Relaxed structures: In0.5625Ga0.4375As/In0.375Al0.125Ga0.5As0.375Sb0.625 on InP(001)

Each layer is strained to the substrate's lattice, and an alloy is one quasirandom cell.

Bulk In0.375Al0.125Ga0.5As0.375Sb0.625, strained in its (001) plane (2 Al, 6 As, 8 Ga, 6 In and 10 Sb atoms), relaxed in r2SCAN+rVV10:
32
Lattice="8.3226 0 0 0 8.3226 0 0 0 12.6069" pbc="T T T"
Al 8.299 8.294 0.544
Al 4.2 0.09 0.634
Ga 0.027 4.176 0.659
In 4.108 4.095 0.775
Sb 2.057 0.052 2.123
As 1.925 4.114 2.186
Sb 6.37 4.209 2.338
Sb 6.277 8.265 2.271
In 2.036 6.168 3.771
In 1.933 2.157 3.915
Ga 6.289 6.233 3.926
In 6.369 2.078 4.064
Sb 4.209 6.114 5.472
Sb 4.103 2.199 5.623
Sb 8.279 6.245 5.598
As 0.045 2.116 5.73
Ga 8.312 0.089 7.076
Ga 0.057 4.111 7.172
In 4.192 8.267 7.169
Ga 4.084 4.21 7.274
As 2.037 4.223 8.663
Sb 1.957 8.242 8.727
Sb 6.381 0.034 8.832
Sb 6.268 4.137 8.752
Ga 1.944 6.13 10.218
In 2.057 2.165 10.318
Ga 6.39 6.212 10.319
Ga 6.283 2.116 10.415
Sb 4.139 6.283 11.68
As 4.249 2.039 11.783
As 0.035 6.182 11.793
As 8.251 2.12 11.887

A superlattice of the two layers (4 Al, 32 As, 21 Ga, 23 In and 16 Sb atoms), relaxed in r2SCAN:
96
Lattice="8.3226 0 0 0 8.3226 0 0 0 36.6275" pbc="T T T"
In 8.292 4.153 0.747
Ga 4.203 4.207 0.844
In 8.314 0.019 0.862
In 4.162 8.277 0.886
As 2.156 4.263 2.206
As 6.178 4.159 2.31
As 2.07 8.225 2.423
As 6.244 0.014 2.47
Ga 2.081 6.172 3.74
Ga 6.242 6.193 3.731
Ga 6.222 2.141 3.762
In 2.097 2.151 3.769
As 4.166 6.146 5.087
As 8.317 6.136 5.093
As 4.271 2.18 5.225
As 8.211 2.187 5.198
Ga 4.199 4.207 6.592
Ga 8.282 4.198 6.597
In 4.197 8.281 6.609
In 8.279 8.29 6.62
As 2.085 4.17 7.892
As 6.236 4.268 8.013
As 2.091 0.011 8.113
As 6.223 8.221 8.233
In 2.111 2.161 9.575
In 6.22 2.15 9.582
In 2.109 6.18 9.568
Ga 6.225 6.175 9.568
As 8.22 6.196 10.967
As 0.006 2.11 11.098
As 4.275 6.122 11.07
As 4.165 2.207 11.198
In 8.272 8.271 12.539
Ga 4.204 4.207 12.621
In 8.296 4.201 12.632
In 4.21 8.288 12.568
As 2.187 4.275 14.04
As 2.067 8.204 14.043
As 6.15 4.17 14.141
As 6.257 8.32 14.194
In 2.085 2.071 15.472
Ga 6.234 2.1 15.512
Ga 2.1 6.249 15.496
Ga 6.225 6.227 15.525
As 4.257 2.005 16.936
As 0.009 6.218 16.871
As 4.153 6.312 16.885
As 8.226 2.102 16.955
Al 8.264 8.297 18.245
Ga 0.024 4.185 18.306
Al 4.216 8.312 18.303
In 4.103 4.166 18.414
Sb 2.058 0.036 19.767
As 1.924 4.127 19.826
Sb 6.366 4.215 19.979
Sb 6.261 8.247 19.967
In 2.02 6.17 21.424
In 1.951 2.154 21.538
Ga 6.295 6.214 21.594
In 6.347 2.086 21.708
Sb 4.202 6.105 23.113
As 0.048 2.12 23.341
Sb 4.095 2.197 23.274
Sb 8.279 6.248 23.255
Ga 8.313 0.105 24.707
Ga 0.059 4.104 24.793
In 4.194 8.258 24.805
Ga 4.078 4.211 24.912
As 2.028 4.22 26.286
Sb 6.274 4.137 26.37
Sb 1.954 8.24 26.355
Sb 6.385 0.038 26.461
Ga 1.933 6.121 27.836
In 2.051 2.168 27.933
Ga 6.398 6.209 27.936
Ga 6.293 2.124 28.034
Sb 4.136 6.274 29.276
As 4.248 2.054 29.371
As 0.035 6.175 29.42
As 8.255 2.126 29.512
Al 4.188 0.098 30.796
Al 8.312 8.293 30.758
Ga 0.022 4.174 30.908
In 4.112 4.092 30.983
Sb 2.081 0.054 32.323
As 1.945 4.103 32.412
Sb 6.252 8.269 32.414
Sb 6.347 4.196 32.576
In 2.103 6.17 33.968
In 1.97 2.141 34.138
Ga 6.229 6.275 34.088
In 6.342 2.023 34.259
Sb 4.23 6.163 35.737
Sb 8.264 6.293 35.657
As 0.035 2.048 35.869
Sb 4.122 2.162 35.882
